Relaxed crystal structures

Cd4Zn12Se15 (I-43m), relaxed in r2SCAN:
{"group": "I-43m", "cell": {"a": 11.333}, "sites": [["Cd", "8c", 0.0986, 0.0986, 0.0986], ["Zn", "24g", 0.372, 0.372, 0.1222], ["Se", "24g", 0.2489, 0.2489, -0.0055], ["Se", "6b", 0, 0.5, 0.5]]}

Mg12Cd4Se15 (I-43m), relaxed in r2SCAN:
{"group": "I-43m", "cell": {"a": 11.749}, "sites": [["Cd", "8c", 0.0988, 0.0988, 0.0988], ["Mg", "24g", 0.3724, 0.3724, 0.1249], ["Se", "24g", 0.2452, 0.2452, -0.0004], ["Se", "6b", 0, 0.5, 0.5]]}

Mg14Cd10Zn3Se26 (R3m), relaxed in r2SCAN:
{"group": "R3m", "cell": {"a": 12.675, "c": 30.784}, "sites": [["Cd", "3a", 0, 0, 0.0583], ["Zn", "9b", 0.1226, -0.1226, -0.0066], ["Cd", "18c", -0.3275, -0.3304, 0.1079], ["Cd", "9b", -0.1105, 0.1105, 0.2133], ["Mg", "9b", -0.2215, 0.2215, -0.0055], ["Mg", "9b", -0.1115, 0.1115, -0.1133], ["Mg", "9b", 0.1103, -0.1103, 0.3277], ["Mg", "9b", 0.2234, -0.2234, 0.2174], ["Mg", "3a", 0, 0, 0.4384], ["Mg", "3a", 0, 0, 0.7733], ["Se", "9b", -0.0992, 0.0992, 0.1283], ["Se", "9b", 0.1092, -0.1092, -0.0849], ["Se", "18c", -0.3319, -0.0023, 0.0206], ["Se", "9b", 0.2254, -0.2254, 0.1347], ["Se", "9b", -0.2226, 0.2226, -0.0883], ["Se", "3a", 0, 0, 0.3551], ["Se", "3a", 0, 0, 0.6895], ["Se", "9b", 0.1139, -0.1139, 0.2452], ["Se", "9b", -0.1084, 0.1084, -0.1968]]}

Cd3Zn4Al4Se12 (P1), relaxed in r2SCAN:
{"group": "P1", "cell": {"a": 8.772, "b": 9.121, "c": 8.846, "alpha": 106.75, "beta": 107.68, "gamma": 108.24}, "sites": [["Cd", "1a", 0.168, 0.009, 0.093], ["Cd", "1a", 0.8546, 0.8964, 0.832], ["Cd", "1a", 0.3234, 0.7891, 0.4247], ["Zn", "1a", 0.6994, 0.2636, 0.5476], ["Zn", "1a", 0.6546, 0.5733, 0.3332], ["Zn", "1a", 0.5545, -0.1411, 0.1075], ["Zn", "1a", 0.4032, 0.4809, 0.6578], ["Al", "1a", 0.1769, 0.4121, -0.057], ["Al", "1a", 0.014, 0.0336, 0.4905], ["Al", "1a", 0.4801, 0.1895, 0.8625], ["Al", "1a", 0.9276, 0.3247, 0.2491], ["Se", "1a", 0.4528, 0.0038, 0.3028], ["Se", "1a", 0.9186, 0.1636, 0.698], ["Se", "1a", 0.389, 0.3191, 0.078], ["Se", "1a", 0.8637, 0.4754, 0.4685], ["Se", "1a", 0.294, 0.6227, 0.8505], ["Se", "1a", 0.7905, 0.786, 0.2374], ["Se", "1a", 0.2137, -0.0596, 0.646], ["Se", "1a", 0.6784, 0.0793, -0.0023], ["Se", "1a", 0.1448, 0.2343, 0.3864], ["Se", "1a", 0.6289, 0.3959, 0.7828], ["Se", "1a", 0.0589, 0.5183, 0.1399], ["Se", "1a", 0.5527, 0.6796, 0.5543]]}

Cd3Zn4Al4Se12 (P1), relaxed in r2SCAN:
{"group": "P1", "cell": {"a": 8.713, "b": 9.268, "c": 8.841, "alpha": 106.65, "beta": 107.74, "gamma": 108.63}, "sites": [["Cd", "1a", 0.142, 0.002, 0.071], ["Zn", "1a", 0.8517, 0.9527, 0.8396], ["Cd", "1a", 0.337, 0.8041, 0.4304], ["Zn", "1a", 0.6961, 0.2646, 0.5426], ["Cd", "1a", 0.6762, 0.5976, 0.3449], ["Zn", "1a", 0.5635, 0.876, 0.1126], ["Zn", "1a", 0.4238, 0.5031, 0.6735], ["Al", "1a", 0.1866, 0.4207, 0.949], ["Al", "1a", 0.033, 0.054, 0.4965], ["Al", "1a", 0.4898, 0.2023, 0.8657], ["Al", "1a", 0.9475, 0.336, 0.2609], ["Se", "1a", 0.4449, 0.0108, 0.2934], ["Se", "1a", 0.9249, 0.1714, 0.6998], ["Se", "1a", 0.3912, 0.3204, 0.0771], ["Se", "1a", 0.8855, 0.4776, 0.4837], ["Se", "1a", 0.3047, 0.6317, 0.8602], ["Se", "1a", 0.814, 0.8169, 0.2332], ["Se", "1a", 0.2233, 0.9528, 0.6494], ["Se", "1a", 0.6921, 0.0956, 1.0042], ["Se", "1a", 0.1712, 0.2539, 0.3973], ["Se", "1a", 0.6424, 0.4058, 0.7866], ["Se", "1a", 0.0729, 0.5275, 0.1493], ["Se", "1a", 0.5771, 0.7182, 0.5892]]}

Cd3Zn4Al4Se12 (P1), relaxed in r2SCANh:
{"group": "P1", "cell": {"a": 8.709, "b": 9.268, "c": 8.837, "alpha": 106.65, "beta": 107.75, "gamma": 108.63}, "sites": [["Cd", "1a", 0.142, 0.002, 0.071], ["Zn", "1a", 0.851, 0.9519, 0.8387], ["Cd", "1a", 0.3358, 0.8035, 0.4298], ["Zn", "1a", 0.6958, 0.2644, 0.5426], ["Cd", "1a", 0.6755, 0.597, 0.3442], ["Zn", "1a", 0.5623, 0.8758, 0.1123], ["Zn", "1a", 0.4236, 0.5032, 0.6731], ["Al", "1a", 0.1857, 0.4201, 0.9484], ["Al", "1a", 0.0322, 0.0537, 0.4962], ["Al", "1a", 0.4893, 0.202, 0.8651], ["Al", "1a", 0.9465, 0.335, 0.2601], ["Se", "1a", 0.4441, 0.0105, 0.2934], ["Se", "1a", 0.9243, 0.1712, 0.6993], ["Se", "1a", 0.3908, 0.3202, 0.0764], ["Se", "1a", 0.884, 0.4764, 0.4823], ["Se", "1a", 0.3044, 0.6309, 0.8601], ["Se", "1a", 0.8128, 0.8169, 0.2333], ["Se", "1a", 0.2228, 0.9528, 0.6488], ["Se", "1a", 0.6909, 0.0951, 0.0036], ["Se", "1a", 0.1702, 0.2535, 0.3972], ["Se", "1a", 0.6415, 0.4054, 0.7861], ["Se", "1a", 0.0725, 0.5265, 0.1491], ["Se", "1a", 0.5761, 0.7178, 0.588]]}

Cd3Zn7Al4Se15 (Cm), relaxed in r2SCAN:
{"group": "Cm", "cell": {"a": 11.539, "b": 15.822, "c": 9.73, "beta": 126.18}, "sites": [["Cd", "2a", 0, 0, 0], ["Cd", "4b", 0.1448, 0.3582, 0.8889], ["Zn", "2a", 0.7986, 0, 0.6779], ["Zn", "4b", 0.2677, 0.2444, 0.643], ["Zn", "4b", 0.3936, 0.1228, 0.3791], ["Zn", "4b", 0.4072, 0.3744, 0.397], ["Al", "2a", 0.255, 0, 0.6182], ["Al", "2a", 0.5251, 0, 0.145], ["Al", "4b", 0.0202, 0.2532, 0.1378], ["Se", "2a", 0.259, 0, 0.3686], ["Se", "2a", 0.508, 0, 0.882], ["Se", "2a", 0.7745, 0, 0.3924], ["Se", "4b", 0.013, 0.2275, 0.893], ["Se", "4b", 0.1417, 0.3742, 0.6208], ["Se", "4b", 0.1506, 0.1196, 0.6533], ["Se", "4b", 0.2708, 0.25, 0.3863], ["Se", "4b", 0.3925, 0.122, 0.1242], ["Se", "4b", 0.4133, 0.3727, 0.1519]]}

Cd3Zn7Al4Se15 (P1), no spin, relaxed in r2SCAN:
{"group": "P1", "cell": {"a": 8.872, "b": 8.778, "c": 10.686, "alpha": 88.07, "beta": 65.46, "gamma": 72.4}, "sites": [["Cd", "1a", 0.998, 0.041, 0.883], ["Zn", "1a", 0.1754, 0.7707, 0.9196], ["Cd", "1a", 0.4484, 0.3365, 0.0435], ["Cd", "1a", 0.3503, 0.7934, 0.2222], ["Zn", "1a", 0.3505, 0.2664, 0.7264], ["Zn", "1a", 0.5908, 0.4059, 0.3463], ["Zn", "1a", 0.7344, 0.4554, 0.6707], ["Zn", "1a", 0.9529, 0.6065, 0.2844], ["Zn", "1a", 0.0967, 0.6528, 0.6045], ["Zn", "1a", 0.4871, 0.8493, 0.5368], ["Al", "1a", 0.2192, 0.2199, 0.421], ["Al", "1a", 0.846, 0.5301, 0.9792], ["Al", "1a", 0.599, 0.8961, 0.8418], ["Al", "1a", 0.8467, 0.0281, 0.4784], ["Se", "1a", 0.1049, 0.0773, 0.3131], ["Se", "1a", 0.2464, 0.1055, 0.6193], ["Se", "1a", 0.3608, 0.1375, 0.928], ["Se", "1a", 0.4974, 0.2183, 0.2569], ["Se", "1a", 0.6314, 0.2937, 0.5577], ["Se", "1a", 0.7719, 0.3422, 0.8748], ["Se", "1a", 0.8741, 0.4187, 0.177], ["Se", "1a", 0.004, 0.4854, 0.489], ["Se", "1a", 0.1285, 0.5403, 0.8091], ["Se", "1a", 0.2267, 0.6305, 0.1087], ["Se", "1a", 0.3798, 0.6723, 0.4433], ["Se", "1a", 0.5049, 0.7214, 0.744], ["Se", "1a", 0.6595, 0.8042, 0.0352], ["Se", "1a", 0.7537, 0.8783, 0.3611], ["Se", "1a", 0.8756, 0.923, 0.6812]]}

Cd3Zn7Al4Se15 (P1), relaxed in r2SCANh:
{"group": "P1", "cell": {"a": 8.929, "b": 8.745, "c": 10.634, "alpha": 88.43, "beta": 65.22, "gamma": 72.7}, "sites": [["Cd", "1a", 0.998, 0.036, 0.883], ["Zn", "1a", 0.1854, 0.7642, 0.9133], ["Cd", "1a", 0.3535, 0.2618, 0.7202], ["Cd", "1a", 0.3555, 0.7777, 0.2106], ["Zn", "1a", 0.4641, 0.3294, 0.0345], ["Zn", "1a", 0.6005, 0.3953, 0.33], ["Zn", "1a", 0.739, 0.4513, 0.6621], ["Zn", "1a", 0.9662, 0.5923, 0.2702], ["Zn", "1a", 0.101, 0.6495, 0.5908], ["Zn", "1a", 0.4963, 0.8394, 0.5215], ["Al", "1a", 0.2265, 0.2091, 0.4038], ["Al", "1a", 0.8445, 0.5251, 0.971], ["Al", "1a", 0.6064, 0.8926, 0.8362], ["Al", "1a", 0.8572, 0.0186, 0.464], ["Se", "1a", 0.1149, 0.0628, 0.2952], ["Se", "1a", 0.2468, 0.0876, 0.6016], ["Se", "1a", 0.3777, 0.1368, 0.9367], ["Se", "1a", 0.5005, 0.2167, 0.2362], ["Se", "1a", 0.6519, 0.2869, 0.5363], ["Se", "1a", 0.7636, 0.3365, 0.8709], ["Se", "1a", 0.883, 0.407, 0.1623], ["Se", "1a", 0.0113, 0.4753, 0.4782], ["Se", "1a", 0.1181, 0.5496, 0.8026], ["Se", "1a", 0.2471, 0.6023, 0.0924], ["Se", "1a", 0.388, 0.6598, 0.4317], ["Se", "1a", 0.511, 0.7203, 0.7343], ["Se", "1a", 0.6618, 0.7978, 0.0304], ["Se", "1a", 0.7656, 0.866, 0.3464], ["Se", "1a", 0.8804, 0.9186, 0.6703]]}

Cd3Zn7Al4Se15 (P1), relaxed in r2SCAN:
{"group": "P1", "cell": {"a": 8.93, "b": 8.748, "c": 10.638, "alpha": 88.47, "beta": 65.22, "gamma": 72.72}, "sites": [["Cd", "1a", 0.998, 0.036, 0.883], ["Zn", "1a", 0.1853, 0.7641, 0.9124], ["Cd", "1a", 0.3534, 0.2616, 0.7189], ["Cd", "1a", 0.3555, 0.7774, 0.2097], ["Zn", "1a", 0.464, 0.3291, 0.0329], ["Zn", "1a", 0.6004, 0.395, 0.3283], ["Zn", "1a", 0.7388, 0.4512, 0.6607], ["Zn", "1a", 0.9659, 0.592, 0.2688], ["Zn", "1a", 0.1006, 0.6497, 0.5895], ["Zn", "1a", 0.4964, 0.8396, 0.5205], ["Al", "1a", 0.2265, 0.2088, 0.4024], ["Al", "1a", 0.8442, 0.5252, 0.9698], ["Al", "1a", 0.6062, 0.8926, 0.8351], ["Al", "1a", 0.857, 0.0183, 0.4628], ["Se", "1a", 0.1146, 0.0628, 0.2936], ["Se", "1a", 0.2461, 0.0873, 0.6005], ["Se", "1a", 0.3765, 0.1366, 0.9359], ["Se", "1a", 0.5009, 0.2159, 0.2345], ["Se", "1a", 0.6518, 0.2869, 0.5347], ["Se", "1a", 0.7633, 0.3365, 0.8696], ["Se", "1a", 0.8834, 0.4061, 0.1606], ["Se", "1a", 0.0113, 0.4753, 0.4767], ["Se", "1a", 0.1181, 0.55, 0.8013], ["Se", "1a", 0.247, 0.602, 0.091], ["Se", "1a", 0.3881, 0.6595, 0.4306], ["Se", "1a", 0.5104, 0.7203, 0.7333], ["Se", "1a", 0.662, 0.7983, 0.0295], ["Se", "1a", 0.7655, 0.8659, 0.3446], ["Se", "1a", 0.8802, 0.9189, 0.6694]]}

Cd3Zn7Al4Se15 (Cm), relaxed in r2SCAN:
{"group": "Cm", "cell": {"a": 11.213, "b": 15.76, "c": 9.67, "beta": 124.75}, "sites": [["Cd", "2a", 0, 0, 0], ["Cd", "4b", 0.0625, 0.0938, 0.7894], ["Zn", "2a", 0.4783, 0, 0.0603], ["Zn", "4b", 0.1993, 0.248, 0.5518], ["Zn", "4b", 0.3528, 0.1153, 0.319], ["Zn", "4b", 0.4664, 0.243, 0.0538], ["Al", "4b", 0.0885, 0.3755, 0.7964], ["Al", "4b", 0.344, 0.377, 0.3037], ["Se", "2a", 0.2149, 0, 0.3188], ["Se", "2a", 0.4635, 0, 0.7959], ["Se", "2a", 0.7253, 0, 0.3181], ["Se", "4b", 0.0872, 0.1146, 0.5344], ["Se", "4b", 0.1066, 0.383, 0.5658], ["Se", "4b", 0.2192, 0.2515, 0.3038], ["Se", "4b", 0.3382, 0.3743, 0.0459], ["Se", "4b", 0.3436, 0.121, 0.0595], ["Se", "4b", 0.4603, 0.2477, 0.7975]]}
